Relaxed structures from a DFT study of a proton bound to O at the 180° domain wall on (100) in tetragonal PbTiO3

They can include metastable forms and reference structures, such as a clean host or a free molecule. Learned potentials proposed many of the starting structures, and made any amorphous part.

The defect with the wall at one place (HO108Pb36Ti36, charge +1), relaxed in r2SCAN+rVV10:
181
Lattice="8.2658 0 0 0 7.8106 0 0.0004 0.0001 35.1343" pbc="T T T"
Pb 4.099 0.191 0.016
Pb 8.231 0.192 0.016
O 2.039 1.874 0.009
O 6.172 1.874 0.009
Pb 4.098 4.098 0.015
Pb 8.232 4.098 0.015
O 2.039 5.779 0.009
O 6.172 5.779 0.009
O 0.076 1.926 1.929
O 4.209 1.926 1.929
O 0.076 5.832 1.929
O 4.209 5.832 1.928
Ti 1.887 2.011 1.951
Ti 6.02 2.012 1.951
O 2.148 3.886 1.971
O 6.281 3.886 1.971
Ti 1.887 5.917 1.95
Ti 6.021 5.917 1.95
O 2.148 7.791 1.971
O 6.281 7.791 1.971
Pb 3.772 0.038 3.902
Pb 7.905 0.038 3.902
O 2.187 1.931 3.912
O 6.32 1.93 3.912
Pb 3.772 3.944 3.902
Pb 7.905 3.943 3.902
O 2.187 5.836 3.912
O 6.32 5.836 3.912
O 0.096 1.94 5.861
O 4.229 1.94 5.861
Ti 1.869 1.964 5.852
Ti 6.001 1.964 5.852
O 2.192 3.897 5.864
O 6.325 3.897 5.863
O 0.096 5.845 5.862
O 4.229 5.845 5.862
Ti 1.869 5.869 5.853
Ti 6.002 5.869 5.853
O 2.192 7.802 5.863
O 6.325 7.802 5.864
Pb 3.777 0.036 7.789
Pb 7.909 0.036 7.79
O 2.193 1.931 7.81
O 6.326 1.933 7.81
Pb 3.776 3.942 7.79
Pb 7.91 3.942 7.789
O 2.193 5.838 7.811
O 6.326 5.837 7.81
O 0.087 1.929 9.796
O 4.22 1.93 9.796
Ti 1.897 2.01 9.755
Ti 6.03 2.01 9.755
O 2.164 3.887 9.756
O 6.299 3.887 9.758
O 0.088 5.835 9.797
O 4.22 5.833 9.795
Ti 1.898 5.916 9.758
Ti 6.03 5.916 9.757
O 2.165 7.792 9.758
O 6.296 7.792 9.756
Pb 4.079 0.183 11.671
Pb 8.209 0.183 11.674
O 2.065 1.877 11.708
O 6.198 1.876 11.709
Pb 4.074 4.087 11.672
Pb 8.205 4.087 11.666
O 2.067 5.78 11.711
O 6.198 5.782 11.71
O 4.008 1.919 13.636
O 8.14 1.923 13.638
Ti 2.197 2 13.633
Ti 6.328 2.003 13.636
O 4.008 5.829 13.646
O 8.14 5.825 13.643
Ti 2.195 5.908 13.639
Ti 6.326 5.906 13.639
O 1.942 3.881 13.686
O 6.073 3.882 13.682
O 1.936 7.786 13.68
O 6.077 7.786 13.683
Pb 0.297 3.944 15.546
Pb 0.295 0.01 15.566
Pb 4.437 0.015 15.561
O 1.89 1.921 15.614
O 6.025 1.93 15.617
Pb 4.435 3.942 15.57
O 1.877 5.838 15.619
O 6.022 5.833 15.62
Ti 2.2 1.927 17.52
Ti 6.323 1.945 17.533
O 3.969 5.848 17.549
O 3.975 1.928 17.567
O 8.104 1.956 17.576
O 1.88 3.888 17.566
O 6.004 3.89 17.583
O 8.09 5.837 17.583
Ti 2.202 5.86 17.557
Ti 6.315 5.859 17.562
O 1.876 7.799 17.575
O 6.005 7.805 17.573
Pb 0.291 3.812 19.325
Pb 4.381 0.071 19.447
O 1.863 1.941 19.512
O 5.988 1.94 19.523
Pb 4.405 3.871 19.466
O 1.89 5.853 19.528
O 5.953 5.857 19.525
Pb 0.29 7.792 19.503
O 8.086 1.945 21.478
Ti 2.154 1.98 21.473
O 3.926 1.958 21.478
Ti 6.325 2.003 21.473
O 1.829 3.926 21.48
O 6.016 3.913 21.479
H 8.13 4.901 21.471
O 4.005 5.849 21.478
Ti 2.206 5.856 21.471
Ti 6.038 5.926 21.471
O 8.044 5.865 21.476
O 1.849 7.789 21.478
O 6.008 7.796 21.479
O 1.858 1.942 23.445
O 5.984 1.942 23.433
O 1.885 5.856 23.428
O 5.951 5.859 23.432
Pb 0.286 7.79 23.439
Pb 4.378 0.068 23.495
Pb 4.402 3.869 23.474
Pb 0.287 3.809 23.618
Ti 2.192 1.922 25.426
O 3.966 1.932 25.384
Ti 6.315 1.939 25.412
O 8.095 1.959 25.374
O 1.87 3.89 25.39
O 5.995 3.893 25.375
O 8.082 5.841 25.369
Ti 2.194 5.855 25.385
O 3.959 5.852 25.401
Ti 6.308 5.853 25.38
O 1.867 7.801 25.386
O 5.997 7.807 25.386
O 1.875 1.938 27.342
O 6.01 1.944 27.339
O 1.863 5.849 27.338
O 6.005 5.846 27.336
Pb 0.287 3.911 27.391
Pb 4.425 3.911 27.367
Pb 0.284 7.787 27.371
Pb 4.425 7.793 27.376
Ti 2.202 1.949 29.309
O 3.972 1.939 29.297
O 8.105 1.942 29.295
Ti 6.334 1.952 29.306
O 1.878 3.894 29.284
O 6.011 3.895 29.285
O 3.973 5.846 29.288
O 8.105 5.845 29.29
Ti 2.2 5.858 29.302
Ti 6.331 5.856 29.302
O 1.875 7.799 29.285
O 6.013 7.8 29.285
O 1.884 1.93 31.241
O 6.017 1.93 31.241
O 1.885 5.835 31.239
O 6.017 5.835 31.239
Pb 0.297 0.03 31.261
Pb 4.432 0.031 31.262
Pb 0.299 3.935 31.264
Pb 4.431 3.935 31.26
O 3.998 1.925 33.221
O 8.131 1.926 33.221
Ti 2.187 2.008 33.208
Ti 6.319 2.009 33.207
O 1.927 3.884 33.178
O 6.059 3.884 33.178
O 3.998 5.831 33.221
O 8.131 5.829 33.22
Ti 2.187 5.914 33.205
Ti 6.319 5.913 33.205
O 1.927 7.789 33.178
O 6.061 7.789 33.178

The defect with the wall at one place (HO108Pb36Ti36, charge +1), relaxed in r2SCAN+rVV10:
181
Lattice="8.2658 0 0 0 7.8106 0 0.0004 0.0001 35.1343" pbc="T T T"
O 2.013 1.874 -0.002
O 6.147 1.876 -0.002
O 2.013 5.781 -0.001
O 6.144 5.779 0
O 0.07 1.923 1.927
O 4.202 1.919 1.924
Ti 1.882 2.004 1.928
Ti 6.013 2.001 1.924
O 0.069 5.825 1.932
O 4.201 5.829 1.934
Ti 1.884 5.908 1.931
Ti 6.015 5.909 1.931
O 2.137 3.881 1.97
O 6.268 3.881 1.975
O 2.133 7.786 1.971
O 6.274 7.786 1.968
Pb 7.913 3.945 3.838
Pb 3.772 0.015 3.854
Pb 7.914 0.011 3.859
O 2.184 1.929 3.906
O 6.319 1.921 3.903
Pb 3.774 3.944 3.864
O 2.187 5.832 3.908
O 6.333 5.838 3.907
Ti 1.886 1.945 5.825
Ti 6.009 1.927 5.81
O 4.241 5.847 5.837
Ti 6.008 5.86 5.848
O 4.234 1.926 5.855
O 0.105 1.956 5.865
O 2.206 3.89 5.87
O 6.329 3.888 5.854
O 0.118 5.836 5.872
Ti 1.893 5.858 5.855
O 2.204 7.804 5.86
O 6.334 7.799 5.863
Pb 7.916 3.812 7.617
Pb 3.827 0.071 7.738
O 2.22 1.939 7.811
O 6.345 1.941 7.8
Pb 3.802 3.873 7.759
O 2.256 5.855 7.812
O 6.318 5.853 7.816
Pb 7.918 7.793 7.796
O 0.121 1.944 9.766
Ti 1.883 2.004 9.763
O 4.281 1.956 9.767
Ti 6.053 1.978 9.763
O 2.191 3.912 9.767
O 6.378 3.926 9.768
H 0.079 4.9 9.765
O 4.202 5.848 9.766
O 0.164 5.863 9.765
Ti 2.17 5.928 9.765
Ti 6.001 5.854 9.763
O 2.198 7.794 9.766
O 6.358 7.789 9.767
O 2.223 1.94 11.722
O 6.349 1.941 11.733
O 2.257 5.857 11.719
O 6.322 5.855 11.716
Pb 7.922 7.79 11.73
Pb 3.832 0.069 11.788
Pb 3.806 3.869 11.768
Pb 7.92 3.808 11.909
Ti 1.892 1.938 13.702
O 4.241 1.93 13.672
Ti 6.015 1.922 13.717
O 0.112 1.958 13.663
O 2.212 3.892 13.663
O 6.336 3.889 13.679
O 0.125 5.84 13.657
Ti 1.899 5.852 13.673
O 4.248 5.851 13.689
Ti 6.013 5.855 13.677
O 2.21 7.806 13.674
O 6.34 7.8 13.674
O 2.197 1.943 15.628
O 6.332 1.936 15.631
O 2.2 5.845 15.625
O 6.344 5.848 15.627
Pb 3.782 3.91 15.66
Pb 7.92 3.911 15.683
Pb 3.782 7.793 15.669
Pb 7.923 7.787 15.664
O 0.101 1.941 17.584
O 4.233 1.938 17.586
Ti 6.004 1.948 17.601
Ti 1.872 1.951 17.597
O 2.195 3.894 17.573
O 6.327 3.894 17.572
O 0.101 5.843 17.579
O 4.233 5.845 17.576
Ti 1.875 5.856 17.595
Ti 6.005 5.857 17.593
O 2.192 7.799 17.573
O 6.33 7.798 17.574
O 2.188 1.929 19.529
O 6.321 1.929 19.53
O 2.188 5.834 19.528
O 6.32 5.834 19.528
Pb 3.774 0.031 19.555
Pb 7.908 0.029 19.554
Pb 3.775 3.934 19.553
Pb 7.907 3.935 19.557
O 0.073 1.924 21.51
O 4.206 1.923 21.509
Ti 1.886 2.008 21.498
Ti 6.018 2.007 21.499
O 2.144 3.883 21.466
O 6.277 3.883 21.466
O 0.074 5.828 21.508
O 4.206 5.829 21.51
Ti 1.886 5.913 21.497
Ti 6.018 5.913 21.496
O 2.144 7.788 21.466
O 6.277 7.788 21.466
Pb 4.111 0.191 23.444
Pb 8.245 0.191 23.444
O 2.03 1.873 23.433
O 6.163 1.874 23.433
Pb 4.113 4.097 23.444
Pb 8.244 4.097 23.443
O 2.03 5.779 23.433
O 6.163 5.779 23.432
O 3.997 1.926 25.351
O 8.13 1.926 25.351
Ti 2.185 2.011 25.376
Ti 6.318 2.011 25.377
O 1.923 3.885 25.393
O 6.056 3.885 25.393
O 3.997 5.832 25.351
O 8.13 5.832 25.351
Ti 2.185 5.916 25.376
Ti 6.318 5.916 25.376
O 1.923 7.79 25.393
O 6.056 7.791 25.393
Pb 0.301 0.038 27.329
Pb 4.434 0.038 27.329
O 1.886 1.93 27.334
O 6.019 1.93 27.334
Pb 0.301 3.944 27.329
Pb 4.434 3.943 27.329
O 1.887 5.836 27.334
O 6.019 5.836 27.334
O 3.978 1.939 29.284
O 8.111 1.939 29.284
Ti 2.206 1.964 29.278
Ti 6.339 1.964 29.278
O 1.883 3.896 29.285
O 6.016 3.896 29.285
O 3.978 5.845 29.284
O 8.111 5.845 29.284
Ti 2.206 5.869 29.278
Ti 6.339 5.869 29.279
O 1.883 7.802 29.286
O 6.016 7.802 29.285
Pb 0.299 0.036 31.217
Pb 4.432 0.036 31.217
O 1.883 1.932 31.233
O 6.016 1.931 31.233
Pb 0.299 3.942 31.216
Pb 4.432 3.943 31.217
O 1.882 5.836 31.233
O 6.016 5.837 31.233
O 3.99 1.929 33.219
O 8.123 1.928 33.219
Ti 2.179 2.01 33.181
Ti 6.313 2.01 33.18
O 1.911 3.887 33.18
O 6.045 3.886 33.178
O 3.99 5.832 33.218
O 8.122 5.834 33.22
Ti 2.18 5.916 33.182
Ti 6.312 5.916 33.183
O 1.914 7.792 33.178
O 6.045 7.792 33.179
Pb 4.128 0.186 35.099
Pb 8.263 0.186 35.103
Pb 0.003 4.09 35.094
Pb 4.133 4.09 35.1

The defect with the wall at one place (HO108Pb36Ti36, charge +1), relaxed in r2SCAN+rVV10:
181
Lattice="8.2658 0 0 0 7.8106 0 0.0004 0.0001 35.1343" pbc="T T T"
O 1.987 1.888 0.009
O 6.121 1.886 0.009
O 1.988 5.791 0.009
O 6.12 5.793 0.009
O 0.047 1.928 1.942
O 4.18 1.929 1.941
Ti 1.86 2.007 1.934
Ti 5.993 2.007 1.934
O 0.047 5.835 1.941
O 4.18 5.834 1.942
Ti 1.86 5.912 1.935
Ti 5.993 5.912 1.934
O 2.112 3.888 1.984
O 6.246 3.888 1.982
O 2.113 7.793 1.982
O 6.245 7.793 1.984
Pb 3.756 0.028 3.863
Pb 7.889 0.029 3.863
O 2.166 1.933 3.917
O 6.299 1.935 3.917
Pb 3.756 3.935 3.863
Pb 7.889 3.934 3.862
O 2.166 5.841 3.917
O 6.299 5.839 3.917
Ti 1.858 1.949 5.834
Ti 5.99 1.948 5.834
Ti 1.858 5.854 5.837
Ti 5.991 5.854 5.835
O 0.085 1.945 5.868
O 4.217 1.944 5.868
O 2.179 3.898 5.875
O 6.312 3.898 5.878
O 0.085 5.85 5.87
O 4.218 5.85 5.868
O 2.179 7.803 5.879
O 6.313 7.803 5.876
Pb 7.906 3.88 7.747
O 2.192 1.954 7.817
O 6.326 1.95 7.817
Pb 3.771 3.881 7.753
O 2.192 5.854 7.819
O 6.323 5.858 7.819
Pb 3.771 7.783 7.751
Pb 7.907 7.784 7.753
Ti 1.898 1.901 9.74
Ti 6.032 1.901 9.74
Ti 6.037 5.812 9.746
O 0.1 1.956 9.805
O 4.234 1.961 9.801
O 2.186 3.905 9.781
O 6.325 3.906 9.775
Ti 1.898 5.813 9.751
O 0.095 5.863 9.806
O 4.233 5.854 9.812
O 2.188 7.809 9.769
O 6.313 7.81 9.78
Pb 3.99 3.79 11.613
Pb 8.114 3.781 11.598
Pb 4.013 7.664 11.621
O 2.124 1.987 11.709
O 6.25 2.002 11.712
O 2.107 5.903 11.714
O 6.253 5.895 11.715
Pb 8.139 7.651 11.654
Ti 2.22 1.886 13.61
Ti 6.324 1.897 13.62
O 4.028 5.881 13.646
O 1.967 0.01 13.684
O 6.1 0.019 13.682
O 4.038 1.955 13.668
O 8.158 1.99 13.674
O 1.977 3.913 13.69
O 6.101 3.918 13.709
Ti 2.223 5.821 13.653
Ti 6.327 5.808 13.653
O 8.145 5.871 13.684
Pb 0.294 3.763 15.371
Pb 4.409 0.048 15.53
Pb 4.424 3.841 15.548
O 1.902 1.963 15.619
O 6.026 1.964 15.632
O 1.939 5.893 15.638
O 5.99 5.889 15.635
Pb 0.315 7.764 15.586
H 8.194 4.928 17.462
O 1.88 0 17.595
O 6.039 0.001 17.596
Ti 2.18 1.988 17.561
O 3.954 1.979 17.578
Ti 6.354 2.005 17.564
O 8.116 1.965 17.578
O 1.861 3.948 17.595
O 6.043 3.932 17.587
Ti 2.239 5.866 17.558
O 4.038 5.868 17.581
Ti 6.069 5.924 17.557
O 8.077 5.882 17.572
Pb 0.313 0.001 19.526
O 1.878 1.962 19.55
O 6.007 1.963 19.538
O 1.906 5.875 19.536
O 5.977 5.874 19.541
Pb 4.408 0.076 19.573
Pb 4.425 3.88 19.558
Pb 0.314 3.842 19.678
O 1.882 0.009 21.496
O 6.012 0.014 21.495
Ti 2.206 1.942 21.511
O 3.98 1.951 21.488
Ti 6.334 1.956 21.5
O 8.111 1.974 21.481
O 1.885 3.909 21.498
O 6.011 3.91 21.488
Ti 2.21 5.871 21.473
O 3.976 5.869 21.507
Ti 6.325 5.868 21.468
O 8.099 5.86 21.477
O 1.882 1.957 23.445
O 6.019 1.961 23.443
Pb 4.434 3.922 23.445
O 1.872 5.867 23.443
O 6.014 5.865 23.442
Pb 0.292 7.8 23.447
Pb 0.296 3.923 23.464
Pb 4.433 7.806 23.452
O 1.877 0.005 25.396
O 6.014 0.006 25.396
Ti 2.203 1.957 25.394
O 3.973 1.957 25.398
Ti 6.336 1.96 25.392
O 8.106 1.959 25.397
O 1.879 3.911 25.395
O 6.013 3.911 25.396
Ti 2.202 5.865 25.387
O 3.974 5.864 25.39
Ti 6.334 5.864 25.388
O 8.106 5.863 25.392
Pb 0.292 0.009 27.334
Pb 4.426 0.01 27.335
O 1.877 1.956 27.346
O 6.009 1.956 27.346
Pb 0.293 3.915 27.337
Pb 4.425 3.914 27.334
O 1.877 5.861 27.345
O 6.009 5.862 27.345
O 1.872 0.004 29.298
O 6.005 0.004 29.299
Ti 2.195 1.964 29.29
O 3.966 1.954 29.301
Ti 6.328 1.965 29.289
O 8.099 1.955 29.301
O 1.872 3.909 29.299
O 6.005 3.909 29.299
Ti 2.195 5.87 29.287
O 3.967 5.86 29.302
Ti 6.328 5.87 29.287
O 8.099 5.859 29.301
Pb 0.284 0.038 31.221
Pb 4.418 0.038 31.221
O 1.868 1.944 31.246
O 6.001 1.945 31.246
Pb 0.285 3.944 31.221
Pb 4.417 3.944 31.221
O 6.001 5.849 31.246
O 1.867 5.85 31.246
O 3.971 1.939 33.232
O 8.104 1.939 33.232
Ti 2.163 2.015 33.191
Ti 6.295 2.015 33.19
O 1.892 3.897 33.193
O 6.025 3.897 33.194
O 3.971 5.845 33.231
O 8.104 5.845 33.232
Ti 2.162 5.92 33.19
Ti 6.295 5.92 33.19
O 1.892 7.802 33.194
O 6.025 7.802 33.193
Pb 4.124 0.181 35.103
Pb 8.256 0.182 35.103
Pb 4.123 4.088 35.103
Pb 8.257 4.087 35.103

The defect with the wall at one place (HO108Pb36Ti36, charge +1), relaxed in r2SCAN+rVV10:
181
Lattice="8.2658 0 0 0 7.8106 0 0.0004 0.0001 35.1343" pbc="T T T"
O 2.019 1.875 0.006
O 6.152 1.875 0.006
O 2.019 5.78 0.006
O 6.152 5.78 0.006
O 0.059 1.925 1.93
O 4.192 1.925 1.929
Ti 1.871 2.008 1.94
Ti 6.004 2.008 1.94
O 0.059 5.83 1.93
O 4.192 5.83 1.93
Ti 1.871 5.913 1.941
Ti 6.004 5.913 1.94
O 2.127 3.884 1.973
O 6.261 3.884 1.973
O 2.128 7.79 1.973
O 6.26 7.79 1.973
Pb 3.755 0.032 3.885
Pb 7.887 0.033 3.884
O 2.166 1.931 3.91
O 6.299 1.932 3.91
Pb 3.754 3.939 3.884
Pb 7.888 3.938 3.884
O 2.166 5.837 3.911
O 6.299 5.836 3.91
Ti 1.846 1.956 5.838
Ti 5.978 1.957 5.839
Ti 1.846 5.862 5.841
Ti 5.979 5.861 5.839
O 0.074 1.942 5.857
O 4.206 1.943 5.858
O 2.167 3.897 5.865
O 6.301 3.898 5.866
O 0.073 5.849 5.858
O 4.207 5.848 5.857
O 2.168 7.803 5.867
O 6.3 7.803 5.866
Pb 3.753 0.003 7.775
Pb 7.886 0.005 7.77
O 2.167 1.944 7.811
O 6.302 1.944 7.811
Pb 3.752 3.909 7.772
Pb 7.887 3.908 7.774
O 2.168 5.849 7.813
O 6.3 5.85 7.812
Ti 1.849 1.954 9.737
Ti 5.978 1.957 9.738
Ti 1.847 5.859 9.744
Ti 5.983 5.858 9.739
O 0.077 1.945 9.768
O 4.208 1.948 9.761
O 2.168 3.9 9.77
O 6.305 3.901 9.769
O 0.075 5.852 9.77
O 4.21 5.85 9.772
O 2.17 7.804 9.768
O 6.302 7.805 9.77
Pb 7.886 0.009 11.639
Pb 3.752 0.002 11.66
O 2.174 1.938 11.713
O 6.3 1.947 11.713
Pb 3.756 3.936 11.65
Pb 7.891 3.932 11.665
O 2.174 5.849 11.718
O 6.313 5.845 11.715
Ti 1.888 1.992 13.637
Ti 5.983 2.001 13.635
O 0.079 1.931 13.69
O 4.193 1.945 13.692
O 2.175 3.891 13.661
O 6.295 3.899 13.665
O 0.088 5.846 13.715
Ti 1.881 5.884 13.678
O 4.207 5.85 13.68
Ti 5.987 5.877 13.658
O 2.166 7.802 13.682
O 6.307 7.807 13.659
Pb 8.013 0.204 15.361
Pb 3.868 3.921 15.548
Pb 3.874 0.11 15.555
O 2.123 1.918 15.605
O 6.252 1.904 15.599
Pb 8.014 4.043 15.586
O 2.162 5.79 15.623
O 6.236 5.81 15.617
H 0.058 6.77 17.401
O 3.986 1.908 17.591
O 8.16 1.915 17.584
Ti 2.171 1.961 17.584
Ti 6.365 1.98 17.571
O 1.986 3.883 17.593
O 6.161 3.881 17.575
O 4.096 5.816 17.562
O 8.195 5.826 17.567
Ti 2.229 5.859 17.598
Ti 6.044 5.896 17.553
O 1.975 7.74 17.579
O 6.123 7.757 17.589
O 1.898 1.92 19.547
O 6.035 1.925 19.532
O 1.955 5.817 19.532
O 6.027 5.814 19.528
Pb 4.42 0.079 19.573
Pb 0.312 3.925 19.555
Pb 4.444 3.86 19.565
Pb 0.299 0.076 19.682
O 4.005 1.938 21.468
O 8.135 1.922 21.462
Ti 2.227 1.961 21.515
Ti 6.354 1.951 21.509
O 1.905 3.887 21.487
O 6.043 3.881 21.486
Ti 2.24 5.846 21.49
O 4.007 5.835 21.499
O 8.126 5.844 21.456
Ti 6.348 5.852 21.465
O 1.909 7.794 21.486
O 6.04 7.797 21.474
O 1.905 1.937 23.437
O 6.043 1.932 23.436
O 1.897 5.839 23.436
O 6.041 5.842 23.434
Pb 0.317 3.915 23.464
Pb 4.46 3.913 23.465
Pb 0.321 7.792 23.478
Pb 4.46 7.79 23.462
Ti 2.228 1.944 25.401
O 3.997 1.939 25.39
Ti 6.36 1.942 25.401
O 8.13 1.937 25.389
O 1.901 3.892 25.384
O 6.039 3.891 25.384
Ti 2.226 5.847 25.4
O 3.998 5.843 25.381
Ti 6.359 5.848 25.393
O 8.132 5.844 25.383
O 1.904 7.796 25.384
O 6.037 7.796 25.386
O 1.901 1.938 27.339
O 6.034 1.938 27.34
O 1.903 5.843 27.338
O 6.033 5.843 27.338
Pb 0.316 3.899 27.352
Pb 4.451 3.9 27.352
Pb 0.316 7.806 27.354
Pb 4.45 7.805 27.351
O 3.991 1.939 29.294
O 8.123 1.939 29.294
Ti 2.219 1.951 29.298
Ti 6.352 1.951 29.299
O 1.896 3.893 29.289
O 6.029 3.893 29.289
O 3.99 5.844 29.295
O 8.123 5.844 29.293
Ti 2.219 5.856 29.298
Ti 6.352 5.856 29.295
O 1.896 7.799 29.288
O 6.029 7.799 29.288
Pb 0.307 0.028 31.24
Pb 4.44 0.028 31.24
O 1.892 1.93 31.239
O 6.025 1.93 31.24
Pb 0.306 3.934 31.24
Pb 4.44 3.935 31.241
O 1.892 5.835 31.239
O 6.025 5.835 31.239
O 3.995 1.926 33.224
O 8.128 1.926 33.224
Ti 2.184 2.008 33.198
Ti 6.317 2.008 33.198
O 1.921 3.885 33.181
O 6.054 3.885 33.181
O 3.995 5.832 33.224
O 8.128 5.832 33.224
Ti 2.184 5.913 33.198
Ti 6.317 5.913 33.197
O 1.921 7.789 33.182
O 6.054 7.79 33.182
Pb 4.11 0.187 35.126
Pb 8.243 0.186 35.126
Pb 4.11 4.092 35.128
Pb 8.243 4.092 35.129

The defect with the wall at one place (HO108Pb36Ti36, charge +1), relaxed in r2SCAN+rVV10:
181
Lattice="8.2658 0 0 0 7.8106 0 0.0004 0.0001 35.1343" pbc="T T T"
Pb 4.104 0.188 0.016
Pb 8.238 0.188 0.016
O 2.054 1.873 0.003
O 6.187 1.874 0.003
Pb 4.105 4.093 0.016
Pb 8.238 4.093 0.016
O 2.054 5.778 0.003
O 6.187 5.778 0.003
O 0.082 1.925 1.92
O 4.215 1.925 1.92
Ti 1.893 2.008 1.946
Ti 6.026 2.008 1.947
O 0.082 5.83 1.92
O 4.215 5.83 1.92
Ti 1.893 5.913 1.947
Ti 6.026 5.913 1.946
O 2.154 3.884 1.962
O 6.287 3.883 1.963
O 2.155 7.789 1.962
O 6.287 7.789 1.962
Pb 3.77 0.029 3.904
Pb 7.904 0.029 3.903
O 2.185 1.928 3.904
O 6.318 1.928 3.904
Pb 3.77 3.936 3.904
Pb 7.904 3.935 3.904
O 2.185 5.834 3.904
O 6.318 5.834 3.904
O 0.087 1.938 5.85
O 4.219 1.938 5.849
Ti 1.858 1.951 5.846
Ti 5.991 1.951 5.846
O 4.22 5.843 5.848
Ti 1.858 5.856 5.849
Ti 5.991 5.856 5.847
O 2.181 3.893 5.855
O 6.314 3.893 5.855
O 0.086 5.844 5.851
O 2.181 7.798 5.856
O 6.314 7.798 5.855
O 2.176 1.938 7.804
O 6.309 1.938 7.804
Pb 3.759 3.9 7.792
Pb 7.894 3.899 7.792
O 2.177 5.843 7.806
O 6.307 5.843 7.806
Pb 3.76 7.805 7.793
Pb 7.893 7.806 7.79
Ti 1.85 1.942 9.743
Ti 5.981 1.944 9.743
Ti 5.983 5.846 9.745
O 0.08 1.936 9.755
O 4.212 1.939 9.754
O 2.17 3.891 9.759
O 6.308 3.892 9.759
O 0.078 5.844 9.76
Ti 1.851 5.848 9.751
O 4.211 5.842 9.763
O 2.172 7.796 9.757
O 6.306 7.796 9.759
O 2.166 1.931 11.708
O 6.303 1.936 11.706
Pb 3.75 3.914 11.679
Pb 7.892 3.916 11.679
O 2.168 5.842 11.709
O 6.312 5.838 11.707
Pb 3.749 7.791 11.682
Pb 7.888 7.792 11.665
Ti 1.856 1.953 13.634
Ti 5.982 1.963 13.628
O 4.202 5.834 13.645
O 0.074 1.92 13.682
O 4.204 1.938 13.676
O 2.166 3.881 13.657
O 6.304 3.886 13.656
O 0.083 5.843 13.687
Ti 5.969 5.848 13.655
Ti 1.862 5.854 13.679
O 2.168 7.796 13.67
O 6.299 7.794 13.656
Pb 7.912 0.084 15.458
Pb 3.789 0.084 15.573
O 2.174 1.923 15.611
O 6.309 1.917 15.595
Pb 3.764 3.863 15.579
Pb 7.897 3.932 15.588
O 2.18 5.812 15.615
O 6.252 5.813 15.61
O 6.225 3.879 17.55
Ti 5.98 5.869 17.547
O 0.046 1.911 17.56
O 4.222 1.905 17.553
Ti 1.841 1.982 17.573
Ti 6.039 1.971 17.559
O 2.045 3.88 17.569
O 0.013 5.826 17.578
O 4.112 5.813 17.582
Ti 2.166 5.896 17.59
O 6.231 7.736 17.564
O 2.086 7.756 17.553
H 8.158 6.773 17.738
O 1.957 1.899 19.543
O 6.086 1.913 19.538
O 1.973 5.807 19.525
O 6.047 5.785 19.519
Pb 4.325 0.122 19.584
Pb 4.337 3.931 19.597
Pb 0.189 4.05 19.558
Pb 0.188 0.207 19.782
O 8.119 5.844 21.428
O 4.014 1.942 21.451
O 8.128 1.93 21.453
Ti 2.223 2.002 21.508
Ti 6.318 1.995 21.506
O 1.912 3.897 21.477
O 6.031 3.889 21.483
O 4 5.846 21.463
Ti 2.22 5.879 21.485
Ti 6.325 5.889 21.466
O 1.9 7.805 21.485
O 6.043 7.799 21.462
O 1.907 1.945 23.43
O 6.033 1.935 23.431
O 1.894 5.843 23.428
O 6.033 5.847 23.425
Pb 0.321 0.01 23.505
Pb 4.455 0.003 23.483
Pb 0.316 3.934 23.477
Pb 4.45 3.938 23.492
O 3.999 1.946 25.382
O 8.13 1.943 25.375
Ti 2.229 1.957 25.405
Ti 6.359 1.953 25.405
O 1.902 3.9 25.374
O 6.04 3.899 25.373
O 3.998 5.849 25.371
Ti 2.225 5.857 25.404
Ti 6.36 5.859 25.399
O 8.133 5.851 25.373
O 1.905 7.804 25.372
O 6.037 7.803 25.375
O 1.906 1.943 27.333
O 6.041 1.943 27.333
O 1.907 5.849 27.331
O 6.04 5.847 27.33
Pb 0.322 0.004 27.372
Pb 4.455 0.003 27.369
Pb 0.321 3.908 27.369
Pb 4.456 3.909 27.371
O 4.002 1.942 29.285
O 8.135 1.941 29.286
Ti 2.23 1.956 29.304
Ti 6.363 1.955 29.305
O 1.907 3.897 29.277
O 6.041 3.896 29.278
O 4.002 5.846 29.286
O 8.135 5.848 29.285
Ti 2.23 5.86 29.304
Ti 6.363 5.861 29.302
O 1.908 7.802 29.277
O 6.04 7.801 29.277
O 1.909 1.93 31.233
O 6.042 1.93 31.233
O 1.909 5.835 31.233
O 6.042 5.836 31.233
Pb 0.322 0.032 31.259
Pb 4.455 0.032 31.259
Pb 0.321 3.938 31.259
Pb 4.455 3.938 31.259
O 4.017 1.924 33.215
O 8.15 1.924 33.215
Ti 2.206 2.008 33.203
Ti 6.338 2.007 33.204
O 1.947 3.883 33.17
O 6.08 3.883 33.17
O 4.017 5.829 33.214
O 8.15 5.829 33.214
Ti 2.206 5.912 33.204
Ti 6.338 5.913 33.203
O 1.947 7.789 33.17
O 6.08 7.789 33.171
